Relaxed crystal structures

Fe5B2P (I4/mcm), relaxed in r2SCAN:
{"group": "I4/mcm", "cell": {"a": 5.491, "c": 10.279}, "sites": [["Fe", "16l", 0.1705, 0.6705, 0.1389], ["Fe", "4c", 0, 0, 0], ["P", "4a", 0, 0, 0.25], ["B", "8h", 0.6163, 0.1163, 0]]}

Fe3PdB (Pm-3m), relaxed in r2SCAN:
{"group": "Pm-3m", "cell": {"a": 3.92}, "sites": [["Pd", "1a", 0, 0, 0], ["Fe", "3c", 0, 0.5, 0.5], ["B", "1b", 0.5, 0.5, 0.5]]}

Fe2RhB (Cmcm), relaxed in r2SCAN:
{"group": "Cmcm", "cell": {"a": 2.823, "b": 19.922, "c": 3.117}, "sites": [["Fe", "4c", 0, 0.1482, 0.25], ["Fe", "4c", 0, 0.2851, 0.25], ["Rh", "4c", 0, 0.435, 0.25], ["B", "4c", 0, 0.0252, 0.25]]}

Fe5Pd3B (Pm), relaxed in r2SCAN:
{"group": "Pm", "cell": {"a": 6.764, "b": 2.798, "c": 6.776, "beta": 117.82}, "sites": [["Fe", "1a", 0, 0, 0], ["Fe", "1a", 0.2216, 0, 0.6388], ["Fe", "1a", 0.6101, 0, 0.4413], ["Fe", "1b", 0.2768, 0.5, 0.3664], ["Fe", "1b", 0.9459, 0.5, 0.6864], ["Pd", "1b", 0.3697, 0.5, 0.0369], ["Pd", "1b", 0.6109, 0.5, 0.7908], ["Pd", "1b", 0.8554, 0.5, 0.2647], ["B", "1a", 0.6146, 0, 0.0397]]}

Fe5Pd3B (P-62m), relaxed in PBE:
{"group": "P-62m", "cell": {"a": 6.854, "c": 2.771}, "sites": [["Fe", "3g", 0.5972, 0, 0.5], ["Fe", "2c", "1/3", "2/3", 0], ["Pd", "3f", 0.2432, 0, 0], ["B", "1b", 0, 0, 0.5]]}

Fe3BN3 (P4mm), relaxed in r2SCAN:
{"group": "P4mm", "cell": {"a": 2.952, "c": 7.887}, "sites": [["Fe", "1a", 0, 0, 0], ["Fe", "1a", 0, 0, 0.4915], ["Fe", "1b", 0.5, 0.5, 0.2071], ["B", "1b", 0.5, 0.5, 0.751], ["N", "1a", 0, 0, 0.2558], ["N", "1b", 0.5, 0.5, 0.5813], ["N", "1b", 0.5, 0.5, 0.9221]]}

Fe4BN5 (I-4), relaxed in r2SCAN:
{"group": "I-4", "cell": {"a": 6.75, "c": 4.27}, "sites": [["B", "2a", 0, 0, 0], ["Fe", "8g", 0.3934, 0.2066, 0.0004], ["N", "8g", 0.1723, 0.0856, 0.2116], ["N", "2c", 0, 0.5, 0.25]]}

Fe4BN4 (I-4), relaxed in r2SCAN:
{"group": "I-4", "cell": {"a": 6.483, "c": 4.196}, "sites": [["B", "2a", 0, 0, 0], ["Fe", "8g", 0.4161, 0.1884, 1.0287], ["N", "8g", 0.1653, 0.1067, 0.2146]]}

Fe2BS (P63/mmc), relaxed in r2SCAN:
{"group": "P6_3/mmc", "cell": {"a": 3.205, "c": 10.183}, "sites": [["B", "2a", 0, 0, 0], ["Fe", "4f", "1/3", "2/3", 0.0927], ["S", "2d", "1/3", "2/3", 0.75]]}
